Relaxed structures from a DFT study of the asymmetric 33.6° grain boundary (-2 -13 5)/(-3 -3 2) (Σ33) in CsCl-type RhAl

They can include metastable forms and reference structures, such as a clean host or a free molecule. Learned potentials proposed many of the starting structures, and made any amorphous part.

A form of the boundary (155 Al and 155 Rh atoms), relaxed in r2SCAN:
310
Lattice="9.8787 0 0.0052 0 12.6369 -0.0112 1.8388 -0.9798 33.6796" pbc="T T T"
Al 2.695 8.771 0.103
Rh 7.636 8.771 0.106
Rh 3.14 1.052 0.296
Al 8.085 1.054 0.328
Al 3.589 5.971 0.532
Rh 8.535 5.971 0.532
Rh 4.048 10.882 0.738
Al 8.985 10.88 0.744
Al 4.489 3.164 0.95
Rh 9.439 3.171 0.97
Rh 4.949 8.076 1.17
Al 9.883 8.075 1.172
Rh 0.458 0.355 1.364
Al 5.398 0.356 1.382
Al 0.899 5.275 1.603
Rh 5.83 5.267 1.564
Rh 1.355 10.183 1.773
Al 6.301 10.178 1.824
Al 1.806 2.468 2.02
Rh 6.754 2.463 2.006
Rh 2.249 7.376 2.207
Al 7.192 7.368 2.247
Al 2.717 12.295 2.437
Rh 7.654 12.292 2.445
Rh 3.136 4.579 2.64
Al 8.084 4.593 2.665
Al 3.611 9.486 2.866
Rh 8.549 9.49 2.852
Rh 4.052 1.765 3.02
Al 9.003 1.776 3.084
Al 4.503 6.675 3.32
Rh 9.442 6.683 3.281
Rh 4.965 11.588 3.475
Al 9.925 11.599 3.498
Rh 0.458 3.884 3.741
Al 5.406 3.882 3.688
Al 0.927 8.804 3.936
Rh 5.869 8.779 3.937
Al 6.294 1.046 4.149
Rh 1.375 1.066 4.087
Rh 6.727 5.958 4.295
Al 1.774 5.989 4.391
Rh 2.308 10.91 4.544
Al 7.254 10.897 4.628
Al 2.704 3.194 4.78
Rh 7.664 3.196 4.768
Rh 3.161 8.102 4.958
Al 8.129 8.121 4.997
Rh 8.588 0.394 5.151
Al 3.607 0.327 5.257
Rh 4.057 5.26 5.365
Al 8.99 5.254 5.474
Al 4.613 10.217 5.61
Rh 9.596 10.268 5.604
Rh 4.946 2.486 5.687
Al 9.918 2.489 5.908
Rh 0.452 7.477 6.063
Al 5.336 7.607 6.248
Rh 5.82 12.296 6.231
Al 0.962 12.339 6.333
Rh 1.337 4.534 6.569
Al 6.232 4.46 6.595
Rh 7.064 9.562 6.739
Rh 2.355 1.767 6.76
Al 7.182 1.789 6.762
Al 2.219 9.606 6.769
Al 2.656 6.573 6.907
Rh 7.519 6.586 6.897
Al 8.005 11.853 7.361
Rh 8.432 3.87 7.845
Rh 9.45 1.114 7.883
Al 9.834 6.009 8.029
Al 9.803 9.836 8.016
Rh 4.867 5.946 8.055
Rh 4.747 10.067 8.074
Rh 5.016 1.6 8.159
Al 3.579 3.695 8.15
Al 3.561 12.223 8.382
Al 3.639 8.043 8.808
Rh 8.531 7.973 8.816
Rh 2.24 5.779 9.232
Al 7.166 5.785 9.215
Al 7.097 10.014 9.235
Al 7.298 1.582 9.293
Al 0.793 3.601 9.273
Rh 2.164 10.102 9.259
Rh 2.259 1.606 9.376
Al 0.811 12.2 9.644
Rh 5.873 3.723 9.816
Al 0.938 7.94 9.843
Rh 5.87 12.123 9.875
Rh 5.839 7.927 9.954
Al 4.492 1.603 10.528
Al 4.5 5.783 10.509
Rh 9.47 5.765 10.496
Al 4.468 10.067 10.539
Rh 9.444 10.074 10.537
Rh 9.502 1.664 10.569
Al 8.122 3.709 10.994
Al 8.122 12.155 11.021
Rh 3.157 3.714 11.126
Rh 3.122 7.906 11.213
Al 8.114 7.923 11.184
Rh 3.132 12.128 11.173
Al 1.811 5.779 11.746
Al 1.822 1.617 11.792
Rh 6.773 1.615 11.77
Rh 6.782 5.801 11.774
Al 1.793 10.044 11.767
Rh 6.764 10.044 11.792
Al 5.404 3.709 12.323
Al 5.405 12.14 12.348
Rh 10.347 3.727 12.41
Al 5.418 7.922 12.392
Rh 10.352 7.91 12.45
Rh 10.333 12.132 12.414
Al 9.009 1.61 13.021
Al 9.013 5.803 13.023
Al 9.006 10.036 13.032
Rh 4.082 1.604 13.056
Rh 4.077 5.816 13.053
Rh 4.063 10.02 13.066
Al 2.721 3.712 13.625
Rh 7.649 3.708 13.658
Al 2.717 7.917 13.7
Rh 7.656 7.921 13.69
Al 2.714 12.133 13.651
Rh 7.648 12.141 13.669
Rh 1.381 1.602 14.31
Al 6.318 1.604 14.29
Rh 1.385 5.814 14.321
Al 6.315 5.808 14.293
Rh 1.377 10.028 14.327
Al 6.312 10.034 14.299
Rh 4.967 3.709 14.93
Al 9.906 3.71 14.899
Al 9.907 7.918 14.948
Rh 4.963 12.132 14.941
Al 9.902 12.135 14.918
Rh 4.971 7.919 14.954
Al 3.623 1.602 15.569
Rh 8.564 1.604 15.564
Al 3.624 5.811 15.574
Rh 8.56 5.815 15.569
Al 3.621 10.028 15.584
Rh 8.559 10.027 15.575
Rh 2.276 3.705 16.197
Al 7.212 3.707 16.183
Rh 2.276 7.919 16.227
Al 7.214 7.92 16.218
Rh 2.274 12.134 16.21
Al 7.214 12.134 16.196
Al 0.929 1.6 16.834
Rh 5.868 1.601 16.834
Al 0.928 5.814 16.839
Rh 5.868 5.814 16.839
Al 0.928 10.027 16.839
Rh 5.867 10.027 16.844
Al 4.522 -0.507 17.482
Rh 9.462 -0.507 17.468
Al 4.521 3.707 17.459
Rh 9.459 3.709 17.451
Al 4.523 7.92 17.495
Rh 9.46 7.922 17.481
Rh 3.176 1.6 18.102
Al 8.114 1.599 18.094
Rh 3.175 5.812 18.108
Al 8.111 5.817 18.104
Rh 3.171 10.024 18.113
Al 8.112 10.025 18.109
Rh 6.772 -0.505 18.737
Al 1.828 3.709 18.73
Rh 6.764 3.708 18.724
Rh 6.768 7.918 18.748
Al 1.833 -0.507 18.76
Al 1.829 7.917 18.779
Al 5.423 1.594 19.378
Rh 10.358 1.6 19.351
Al 5.42 5.819 19.385
Rh 10.35 5.813 19.356
Al 5.417 10.024 19.387
Rh 10.354 10.025 19.367
Rh 4.087 -0.514 20.009
Al 9.021 -0.506 20.027
Rh 4.079 3.707 19.987
Al 9.018 3.71 19.978
Rh 4.086 7.92 20.019
Al 9.014 7.916 20.053
Al 2.729 1.591 20.645
Rh 7.672 1.607 20.612
Rh 7.658 5.811 20.625
Rh 7.653 10.023 20.621
Al 2.722 5.825 20.655
Al 2.726 10.017 20.657
Rh 1.383 3.717 21.228
Rh 1.402 -0.504 21.264
Al 6.33 -0.512 21.33
Al 6.317 3.705 21.286
Rh 1.388 7.9 21.268
Al 6.332 7.918 21.355
Rh 4.971 1.583 21.886
Al 9.942 1.583 21.911
Rh 4.953 5.826 21.903
Al 9.924 5.848 21.931
Rh 4.962 10.013 21.908
Al 9.913 10.01 21.886
Rh 8.603 -0.501 22.505
Al 3.621 3.705 22.493
Rh 8.613 3.721 22.465
Rh 8.578 7.913 22.552
Al 3.613 -0.527 22.657
Al 3.613 7.918 22.684
Rh 2.292 1.553 23.141
Al 7.267 1.561 23.138
Rh 2.233 9.963 23.109
Al 7.243 10.025 23.15
Al 7.236 5.844 23.169
Rh 2.265 5.862 23.181
Rh 5.896 3.7 23.724
Rh 5.866 -0.496 23.803
Al 10.797 3.687 23.834
Rh 5.862 7.904 23.861
Al 10.924 -0.572 24.034
Rh 9.476 10.021 24.301
Rh 9.571 1.525 24.419
Al 4.638 1.614 24.443
Rh 9.495 5.848 24.446
Al 10.942 8.026 24.405
Al 4.437 10.045 24.385
Al 4.57 5.842 24.463
Al 8.096 3.584 24.87
Rh 3.204 3.655 24.861
Al 8.174 -0.596 25.295
Al 8.156 7.932 25.528
Rh 6.719 10.027 25.518
Rh 6.988 1.56 25.604
Al 1.901 5.618 25.649
Rh 6.868 5.681 25.623
Al 1.932 1.791 25.662
Rh 3.303 7.758 25.833
Rh 2.285 10.514 25.794
Al 3.73 -0.226 26.317
Rh 4.216 5.041 26.781
Al 9.079 5.055 26.771
Al 9.517 2.022 26.909
Rh 4.671 2.065 26.939
Al 4.554 9.838 26.916
Rh 9.38 9.861 26.918
Rh 10.398 7.093 27.109
Al 5.503 7.168 27.083
Al 10.773 -0.711 27.345
Rh 5.915 -0.669 27.447
Al 6.399 4.02 27.43
Rh 11.283 4.15 27.615
Al 1.817 9.138 27.769
Rh 6.789 9.141 27.991
Rh 2.139 1.36 28.074
Al 7.122 1.411 28.068
Al 2.745 6.373 28.204
Rh 7.678 6.368 28.313
Al 8.128 11.3 28.421
Rh 3.147 11.233 28.527
Al 3.606 3.506 28.68
Rh 8.575 3.526 28.719
Rh 4.071 8.431 28.91
Al 9.031 8.433 28.898
Al 4.481 0.73 29.05
Rh 9.427 0.717 29.134
Al 9.961 5.639 29.286
Rh 5.008 5.67 29.383
Al 5.441 10.582 29.528
Rh 10.36 10.561 29.591
Rh 5.866 2.848 29.741
Al 10.808 2.823 29.742
Rh 11.277 7.744 29.936
Al 6.329 7.745 29.99
Al 1.811 0.028 30.18
Rh 6.77 0.039 30.203
Rh 2.293 4.945 30.397
Al 7.232 4.952 30.358
Al 2.732 9.851 30.593
Rh 7.683 9.863 30.658
Rh 3.186 2.137 30.826
Al 8.124 2.142 30.812
Al 3.651 7.035 31.013
Rh 8.6 7.048 31.038
Rh 4.081 -0.665 31.233
Al 9.019 -0.668 31.24
Al 4.543 4.26 31.43
Rh 9.486 4.251 31.471
Rh 4.981 9.165 31.672
Al 9.929 9.16 31.657
Al 5.434 1.449 31.853
Rh 10.38 1.444 31.905
Rh 5.905 6.361 32.114
Al 10.836 6.352 32.074
Al 6.337 11.271 32.296
Rh 11.277 11.272 32.314
Al 1.852 3.553 32.505
Rh 6.786 3.552 32.508
Rh 2.296 8.456 32.708
Al 7.246 8.463 32.728
Al 2.75 0.747 32.934
Rh 7.687 0.745 32.94
Rh 3.2 5.657 33.146
Al 8.146 5.656 33.146
Al 3.65 10.573 33.349
Rh 8.595 10.575 33.382
Rh 4.099 2.856 33.572
Al 9.04 2.856 33.575

A form of the boundary (152 Al and 152 Rh atoms), relaxed in r2SCAN:
304
Lattice="9.8787 0 0.0041 0 12.6369 0.0038 3.5358 -2.514 33.081" pbc="T T T"
Al 2.692 8.776 0.1
Rh 7.631 8.781 0.102
Rh 3.15 1.054 0.328
Al 8.083 1.056 0.313
Al 3.596 5.967 0.532
Rh 8.536 5.973 0.533
Rh 4.039 10.88 0.735
Al 8.98 10.882 0.745
Rh 9.434 3.157 0.94
Al 4.5 3.158 0.967
Rh 4.937 8.077 1.151
Al 9.879 8.083 1.169
Rh 0.461 0.355 1.372
Al 5.394 0.356 1.381
Al 0.904 5.266 1.597
Rh 5.847 5.273 1.597
Rh 1.353 10.185 1.8
Al 6.287 10.19 1.807
Al 1.813 2.463 2.03
Rh 6.747 2.462 2.008
Rh 2.24 7.376 2.199
Al 7.19 7.396 2.216
Rh 7.641 12.295 2.408
Al 2.708 12.296 2.459
Rh 3.163 4.563 2.635
Al 8.104 4.573 2.653
Rh 8.538 9.487 2.846
Al 3.594 9.474 2.889
Rh 4.059 1.755 3.081
Al 9.02 1.76 3.075
Al 4.488 6.691 3.296
Rh 9.43 6.695 3.282
Rh 4.946 11.6 3.478
Al 9.895 11.603 3.502
Rh 0.47 3.871 3.667
Al 5.399 3.858 3.739
Rh 5.847 8.791 3.898
Al 0.909 8.788 3.964
Rh 1.386 1.068 4.138
Al 6.324 1.069 4.151
Al 1.818 5.996 4.321
Rh 6.757 6.02 4.323
Rh 2.258 10.903 4.547
Al 7.211 10.917 4.556
Rh 7.691 3.163 4.71
Al 2.723 3.142 4.822
Rh 3.136 8.059 4.945
Al 8.07 8.094 5.042
Rh 8.607 0.388 5.17
Al 3.666 0.383 5.325
Rh 4.072 5.307 5.411
Al 9.009 5.318 5.421
Al 4.526 10.218 5.618
Rh 9.435 10.228 5.6
Rh 5.007 2.497 5.839
Al 9.958 2.416 5.96
Rh 10.352 7.373 6.04
Al 5.396 7.365 6.098
Rh 6 -0.31 6.211
Al 1.01 -0.307 6.285
Rh 1.39 4.62 6.305
Al 6.342 4.62 6.298
Rh 6.733 9.56 6.665
Al 1.79 9.659 6.765
Al 7.197 1.823 6.95
Rh 2.295 1.791 6.968
Rh 7.584 6.667 7.241
Rh 3.35 11.586 7.305
Rh 8.554 3.87 7.373
Al 2.66 6.508 7.435
Al 8.359 11.748 7.391
Al 3.671 3.846 7.461
Al 8.937 8.736 7.549
Rh 3.96 8.678 7.56
Al 6.069 -0.198 8.648
Rh 1.122 -0.183 8.739
Al 9.777 6.02 8.702
Rh 1.271 8.222 8.707
Al 6.218 8.246 8.698
Rh 1.361 3.971 8.805
Al 6.433 3.964 8.766
Al 9.758 1.952 8.981
Rh 4.888 6.03 9.032
Rh 4.868 2.031 9.099
Rh 4.919 10.36 9.363
Al 9.913 10.382 9.376
Al 3.463 -0.152 9.718
Rh 8.419 -0.181 9.876
Al 3.54 8.204 9.917
Rh 8.523 8.18 9.911
Al 3.531 4.015 10.021
Rh 8.578 4.039 10.055
Al 7.149 1.909 10.406
Al 7.184 6.115 10.382
Al 7.176 10.341 10.406
Rh 2.178 1.894 10.547
Rh 2.214 6.12 10.512
Rh 2.214 10.334 10.566
Rh 5.782 -0.159 11.149
Al 10.709 -0.184 11.176
Rh 5.812 4.033 11.17
Al 10.771 4.015 11.218
Rh 5.84 8.208 11.172
Al 10.754 8.206 11.172
Al 4.435 1.901 11.681
Al 4.464 6.129 11.676
Rh 9.378 1.889 11.82
Rh 9.414 6.129 11.832
Al 4.469 10.347 11.766
Rh 9.368 10.316 11.833
Rh 3.118 -0.198 12.419
Al 8.031 -0.192 12.388
Rh 3.143 8.22 12.441
Al 8.064 8.211 12.418
Rh 3.134 4.019 12.48
Al 8.062 4.016 12.454
Al 1.766 1.895 13.017
Rh 6.685 1.917 13.046
Al 1.777 6.126 13.02
Rh 6.701 6.117 13.047
Al 1.775 10.334 13.024
Rh 6.704 10.34 13.061
Al 5.353 -0.191 13.666
Rh 10.294 -0.212 13.706
Al 5.368 4.016 13.691
Rh 10.317 4.007 13.726
Al 5.371 8.224 13.685
Rh 10.317 8.236 13.717
Rh 4.012 1.908 14.32
Al 8.949 1.902 14.301
Rh 4.021 6.124 14.324
Al 8.961 6.121 14.3
Rh 4.019 10.332 14.325
Al 8.951 10.332 14.331
Al 2.669 -0.199 14.936
Rh 7.603 -0.194 14.956
Al 2.673 4.013 14.975
Rh 7.61 4.013 14.967
Al 2.677 8.228 14.96
Rh 7.613 8.224 14.961
Al 6.258 1.908 15.575
Rh 11.199 1.899 15.589
Al 6.264 6.12 15.572
Rh 11.206 6.123 15.59
Al 6.265 10.333 15.583
Rh 11.206 10.335 15.596
Rh 4.918 -0.199 16.219
Al 9.853 -0.201 16.227
Rh 4.919 4.014 16.23
Al 9.857 4.01 16.237
Rh 4.924 8.228 16.228
Al 9.861 8.229 16.236
Al 3.567 1.904 16.844
Al 3.571 6.123 16.843
Rh 8.504 1.905 16.852
Rh 8.509 6.119 16.85
Al 3.575 10.334 16.853
Rh 8.51 10.332 16.862
Rh 2.222 -0.202 17.484
Al 7.163 -0.2 17.498
Rh 2.222 4.01 17.49
Al 7.164 4.013 17.508
Rh 2.229 8.234 17.491
Al 7.17 8.225 17.505
Rh 5.815 1.909 18.119
Al 10.752 1.905 18.121
Rh 5.818 6.12 18.113
Al 10.756 6.12 18.105
Rh 5.825 10.327 18.124
Al 10.759 10.332 18.144
Al 4.477 -0.199 18.749
Rh 9.409 -0.199 18.755
Al 4.467 4.012 18.78
Rh 9.407 4.009 18.757
Al 4.479 8.231 18.779
Rh 9.416 8.225 18.76
Rh 3.111 1.897 19.363
Al 8.057 1.909 19.395
Rh 3.111 6.126 19.354
Al 8.06 6.117 19.389
Rh 3.135 10.345 19.375
Al 8.075 10.324 19.415
Rh 6.724 -0.207 20.019
Rh 6.728 4.016 20.033
Rh 6.743 8.216 20.034
Al 11.654 -0.201 20.056
Al 11.651 4.007 20.06
Al 11.663 8.238 20.063
Rh 10.285 1.912 20.64
Al 5.366 6.117 20.626
Rh 10.294 6.114 20.601
Al 5.364 1.922 20.662
Al 5.398 10.325 20.692
Rh 10.31 10.331 20.662
Rh 4.06 -0.183 21.247
Rh 4.014 4.004 21.248
Al 8.959 -0.214 21.314
Rh 4.05 8.244 21.26
Al 8.964 4.004 21.405
Al 8.993 8.232 21.4
Al 2.674 1.927 21.908
Rh 7.588 1.925 21.909
Al 2.657 6.118 21.863
Rh 7.616 6.1 21.911
Al 2.72 10.317 21.904
Rh 7.646 10.291 21.931
Rh 11.215 -0.202 22.514
Rh 11.25 8.239 22.533
Rh 11.214 4.013 22.568
Al 6.252 -0.209 22.675
Al 6.244 4.018 22.699
Al 6.279 8.224 22.674
Rh 4.85 6.094 23.026
Al 9.897 6.118 23.059
Al 9.888 1.929 23.163
Rh 4.905 1.953 23.17
Rh 5.009 10.314 23.204
Al 9.965 10.285 23.363
Al 3.516 -0.249 23.704
Rh 8.509 -0.227 23.718
Rh 8.54 4.103 24.048
Rh 8.56 8.102 23.981
Al 3.67 8.181 24.099
Al 6.996 6.169 24.314
Rh 12.067 6.162 24.276
Rh 12.306 10.315 24.341
Al 7.21 1.887 24.382
Rh 12.157 1.911 24.373
Al 3.651 4.113 24.378
Al 7.359 10.331 24.432
Al 4.491 1.397 25.531
Rh 9.469 1.455 25.52
Al 10.768 3.625 25.645
Al 9.757 6.287 25.62
Al 5.069 -1.616 25.689
Rh 4.874 6.263 25.707
Rh 10.078 -1.453 25.775
Rh 5.844 3.465 25.84
Al 6.231 8.31 26.131
Rh 11.133 8.342 26.112
Al 11.638 0.474 26.316
Rh 6.695 0.573 26.415
Al 7.086 5.512 26.783
Rh 12.039 5.513 26.775
Al 12.418 10.44 26.795
Rh 7.428 10.442 26.869
Rh 3.076 2.76 27.04
Al 8.032 2.768 26.982
Al 3.47 7.717 27.12
Rh 8.421 7.636 27.242
Rh 3.994 -0.095 27.481
Al 8.903 -0.085 27.462
Al 4.419 4.815 27.659
Rh 9.357 4.826 27.669
Al 9.762 9.75 27.756
Rh 4.822 9.745 27.911
Al 5.358 2.039 28.038
Rh 10.292 2.074 28.136
Al 10.706 6.991 28.259
Rh 5.737 6.969 28.371
Al 6.217 -0.784 28.525
Rh 11.17 -0.77 28.533
Rh 6.671 4.113 28.757
Al 11.611 4.137 28.759
Al 7.104 9.064 28.929
Rh 12.042 9.065 28.943
Al 12.519 1.345 29.116
Rh 7.581 1.342 29.182
Al 8.029 6.275 29.341
Rh 12.958 6.262 29.413
Al 3.534 -1.471 29.578
Rh 8.482 -1.467 29.602
Rh 3.998 3.438 29.799
Al 8.94 3.442 29.785
Al 4.408 8.373 30.005
Rh 9.369 8.378 29.999
Rh 4.89 0.646 30.234
Al 9.834 0.659 30.192
Al 5.325 5.56 30.427
Rh 10.265 5.57 30.445
Al 10.72 -2.163 30.621
Rh 5.787 -2.162 30.672
Al 6.238 2.736 30.864
Rh 11.188 2.757 30.881
Al 11.615 7.67 31.05
Rh 6.681 7.671 31.072
Al 7.142 -0.057 31.274
Rh 12.075 -0.052 31.28
Rh 7.581 4.86 31.483
Al 12.525 4.867 31.484
Al 8.034 9.777 31.7
Rh 12.967 9.778 31.708
Al 3.55 2.05 31.911
Rh 8.491 2.056 31.929
Rh 3.994 6.976 32.14
Al 8.928 6.975 32.113
Al 4.449 -0.749 32.335
Rh 9.389 -0.747 32.345
Rh 4.893 4.16 32.547
Al 9.832 4.166 32.549
Al 5.345 9.077 32.767
Rh 10.278 9.079 32.752
Rh 5.797 1.352 32.979
Al 10.736 1.357 32.98

A form of the boundary (154 Al and 154 Rh atoms), relaxed in r2SCAN:
308
Lattice="9.8787 0 0.0038 0 12.6369 0.0031 -0.0354 2.2504 33.4774" pbc="T T T"
Al 2.697 2.453 0.11
Rh 7.632 2.453 0.114
Rh 3.142 7.37 0.299
Al 8.083 7.37 0.324
Al 3.596 12.291 0.533
Rh 8.533 12.288 0.524
Rh 4.043 4.563 0.736
Al 8.982 4.569 0.754
Al 4.494 9.491 0.947
Rh 9.435 9.484 0.936
Al 0.005 1.76 1.18
Rh 4.941 1.751 1.152
Rh 0.454 6.671 1.369
Al 5.395 6.666 1.389
Al 0.913 11.592 1.591
Rh 5.845 11.596 1.597
Rh 1.351 3.859 1.793
Al 6.292 3.864 1.817
Al 1.804 8.789 1.998
Rh 6.742 8.787 1.998
Rh 2.265 1.063 2.226
Al 7.19 1.06 2.246
Al 2.705 5.964 2.44
Rh 7.649 5.974 2.448
Al 8.102 10.898 2.647
Rh 3.159 10.907 2.65
Al 3.616 3.169 2.88
Rh 8.534 3.167 2.86
Rh 4.034 8.09 3.014
Al 8.988 8.091 3.064
Al 4.509 0.377 3.328
Rh 9.464 0.358 3.264
Al 0.022 5.248 3.528
Rh 4.963 5.263 3.48
Rh 0.478 10.194 3.675
Al 5.404 10.2 3.725
Rh 5.852 2.477 3.928
Al 0.941 2.477 3.965
Rh 1.345 7.393 4.088
Al 6.274 7.413 4.129
Rh 6.773 12.288 4.336
Al 1.839 12.345 4.393
Rh 2.28 4.569 4.514
Al 7.149 4.556 4.664
Rh 7.675 9.51 4.73
Al 2.72 9.513 4.786
Rh 3.229 1.832 5.031
Al 8.151 1.76 4.952
Al 3.599 6.717 5.136
Rh 8.541 6.694 5.169
Rh 4.095 11.634 5.44
Al 9.077 11.577 5.411
Rh 9.398 3.865 5.595
Rh 4.931 8.846 5.722
Al 4.61 3.848 5.85
Al 0.026 8.784 5.856
Rh 0.568 1.109 6.063
Al 5.528 1.111 6.075
Al 0.924 6.02 6.217
Rh 5.767 6.125 6.215
Rh 1.406 10.902 6.469
Al 6.331 10.87 6.559
Al 1.817 3.185 6.832
Rh 2.303 8.099 6.801
Al 7.235 8.084 6.82
Rh 7.844 12.973 6.974
Al 2.856 13.052 7.096
Rh 3.123 5.359 7.159
Al 7.958 5.379 7.246
Al 7.567 2.733 7.388
Rh 8.553 10.2 7.564
Al 3.649 10.432 7.81
Rh 9.407 7.328 7.984
Rh 5.814 4.23 8.216
Rh 0.369 4.654 8.183
Al 0.413 12.354 8.245
Rh 5.326 12.488 8.175
Rh 5.7 9.046 8.374
Al 0.88 9.311 8.363
Al 4.624 6.685 8.573
Al 4.444 2.181 8.774
Rh 9.4 2.036 8.878
Al 1.722 6.423 9.438
Al 7.895 12.637 9.427
Rh 3.059 4.199 9.524
Al 8.091 4.207 9.549
Rh 3.085 8.602 9.494
Al 8.001 8.648 9.498
Rh 2.976 12.703 9.539
Al 1.76 2.163 9.957
Rh 6.78 6.439 9.99
Rh 6.659 2.133 10.072
Rh 6.699 10.669 10.208
Al 1.856 10.678 10.296
Al 5.335 4.305 10.651
Rh 0.45 8.5 10.699
Al 5.338 8.503 10.743
Al 5.282 12.7 10.702
Rh 0.448 4.222 10.798
Rh 0.395 12.684 10.788
Al 9.029 6.386 11.172
Al 8.957 2.159 11.331
Rh 4.011 6.391 11.284
Al 8.963 10.618 11.268
Rh 4.008 2.172 11.4
Rh 4.032 10.613 11.452
Al 2.682 4.29 11.967
Rh 7.608 4.299 11.988
Al 2.677 8.47 11.964
Rh 7.648 8.488 11.994
Al 2.654 12.731 12.028
Rh 7.606 12.736 12.021
Al 6.263 6.399 12.51
Al 6.258 2.187 12.576
Rh 1.332 6.379 12.592
Al 6.285 10.61 12.631
Rh 1.331 2.18 12.677
Rh 1.296 10.592 12.697
Al -0.014 4.295 13.238
Rh 4.933 4.303 13.247
Al -0.009 8.475 13.224
Rh 4.942 8.485 13.273
Rh 4.922 12.723 13.291
Al 9.847 12.718 13.265
Al 3.579 6.394 13.829
Al 3.577 2.189 13.886
Rh 8.504 2.195 13.895
Rh 8.513 6.391 13.866
Al 3.58 10.6 13.886
Rh 8.512 10.601 13.905
Rh 2.245 4.297 14.531
Al 7.166 4.3 14.506
Rh 2.237 8.494 14.525
Al 7.177 8.493 14.516
Al 7.167 12.714 14.519
Rh 2.225 12.703 14.555
Al 0.887 6.396 15.111
Rh 5.826 6.396 15.142
Al 0.885 2.186 15.15
Rh 5.823 2.192 15.156
Al 0.878 10.597 15.181
Rh 5.823 10.602 15.17
Al 4.48 4.298 15.774
Rh 9.421 4.295 15.779
Al 4.48 8.494 15.797
Rh 9.42 8.495 15.794
Al 4.477 12.711 15.795
Rh 9.412 12.713 15.799
Rh 3.134 2.183 16.424
Al 8.07 2.187 16.41
Rh 3.131 6.4 16.414
Al 8.07 6.4 16.403
Rh 3.132 10.598 16.432
Al 8.068 10.599 16.424
Rh 6.725 4.298 17.045
Al 1.789 4.296 17.053
Al 1.786 8.496 17.074
Rh 6.725 8.496 17.063
Al 1.786 12.708 17.067
Rh 6.722 12.713 17.053
Rh 0.445 2.182 17.678
Al 5.379 2.185 17.682
Rh 0.436 6.401 17.683
Al 5.376 6.402 17.68
Rh 0.436 10.601 17.698
Al 5.376 10.598 17.703
Rh 4.034 4.294 18.307
Al 8.978 4.298 18.296
Rh 4.03 8.5 18.335
Rh 4.033 12.704 18.321
Al 8.971 12.71 18.327
Al 8.969 8.5 18.366
Rh 7.632 2.193 18.922
Rh 7.611 10.599 18.946
Al 2.69 2.181 18.958
Al 2.679 6.403 18.961
Rh 7.619 6.402 18.951
Al 2.691 10.596 18.97
Rh 1.344 4.294 19.572
Al 6.276 4.296 19.591
Rh 1.343 8.504 19.61
Al 6.277 8.502 19.648
Rh 1.352 12.701 19.582
Al 6.279 12.707 19.591
Al 0.009 2.177 20.212
Rh 4.934 2.172 20.186
Al -0.014 6.42 20.249
Rh 4.914 6.411 20.204
Al -0.008 10.601 20.235
Rh 4.923 10.592 20.23
Al 3.571 4.285 20.845
Rh 8.56 4.304 20.78
Rh 8.525 12.715 20.8
Rh 8.524 8.517 20.885
Al 3.598 12.709 20.901
Al 3.593 8.497 20.966
Al 7.202 2.165 21.449
Rh 2.25 2.159 21.456
Rh 2.209 6.408 21.483
Al 7.18 6.426 21.513
Rh 2.248 10.596 21.489
Al 7.174 10.606 21.51
Rh 5.824 4.283 22.025
Al 0.9 12.736 22.146
Rh 5.849 12.723 22.077
Al 0.893 4.277 22.209
Rh 5.845 8.505 22.193
Al 0.827 8.509 22.304
Rh 9.461 2.212 22.689
Al 4.518 6.393 22.734
Rh 9.408 10.673 22.679
Al 4.575 2.196 22.775
Rh 9.407 6.396 22.778
Al 4.521 10.59 22.826
Al 8.001 4.218 23.18
Rh 3.158 4.226 23.269
Rh 3.197 12.763 23.405
Rh 3.076 8.457 23.487
Al 8.096 12.732 23.52
Rh 6.88 2.192 23.938
Al 1.766 10.688 23.928
Al 1.855 6.247 23.979
Rh 6.771 6.294 23.983
Al 8.135 8.473 24.039
Rh 6.797 10.697 23.953
Al 1.961 2.259 24.05
Rh 0.457 12.86 24.598
Al 5.412 12.715 24.703
Al 5.233 8.21 24.904
Al 8.977 5.584 25.114
Rh 4.156 5.849 25.103
Al 9.444 2.541 25.232
Rh 4.53 2.408 25.302
Rh 9.487 10.241 25.294
Rh 4.042 10.665 25.261
Rh 0.45 7.567 25.493
Al 6.207 4.464 25.667
Rh 1.303 4.696 25.913
Al 2.29 12.163 26.089
Al 1.898 9.516 26.231
Rh 6.733 9.536 26.318
Al 7 1.843 26.381
Rh 2.012 1.922 26.503
Al 8.039 11.71 26.645
Al 2.621 6.811 26.657
Rh 7.553 6.797 26.676
Al 3.526 4.026 26.917
Rh 8.45 3.994 27.008
Rh 4.089 8.77 27.262
Al 8.932 8.875 27.26
Al 4.328 13.784 27.402
Rh 9.288 13.786 27.414
Al 9.83 6.112 27.621
Al 5.247 11.048 27.627
Rh 4.925 6.05 27.755
Rh 0.458 11.03 27.882
Rh 5.761 3.262 28.037
Al 0.779 3.318 28.066
Rh 1.315 8.201 28.308
Al 6.257 8.178 28.341
Rh 6.627 13.064 28.446
Al 1.705 13.136 28.525
Rh 2.181 5.385 28.747
Al 7.136 5.382 28.691
Al 2.707 10.34 28.813
Rh 7.576 10.327 28.963
Rh 3.083 2.607 29.141
Al 8.018 2.551 29.084
Al 3.582 7.483 29.348
Rh 8.512 7.502 29.389
Rh 4.004 12.419 29.549
Al 8.915 12.418 29.512
Al 4.452 4.695 29.752
Rh 9.378 4.701 29.802
Al 9.835 9.647 29.948
Rh 4.893 9.632 29.997
Al 5.347 14.519 30.149
Rh 0.392 14.537 30.213
Al 0.868 6.804 30.413
Rh 5.822 6.806 30.463
Rh 1.322 11.729 30.617
Al 6.241 11.726 30.597
Al 1.754 3.997 30.83
Rh 6.697 3.988 30.827
Rh 2.208 8.922 31.029
Al 7.151 8.932 31.037
Al 2.666 13.836 31.231
Rh 7.592 13.832 31.25
Rh 3.114 6.109 31.479
Al 8.053 6.106 31.479
Al 3.564 11.031 31.66
Rh 8.506 11.036 31.684
Rh 4.011 3.3 31.88
Al 8.943 3.303 31.886
Al 4.461 8.229 32.088
Rh 9.403 8.225 32.108
Al -0.028 13.135 32.293
Rh 4.915 13.144 32.325
Rh 0.421 5.412 32.541
Al 5.362 5.404 32.53
Al 0.874 10.327 32.723
Rh 5.813 10.333 32.741
Al 6.26 2.604 32.944
Rh 1.323 2.607 32.953
Al 1.773 7.525 33.153
Rh 6.714 7.525 33.178
Rh 2.224 12.443 33.362
Al 7.159 12.443 33.367
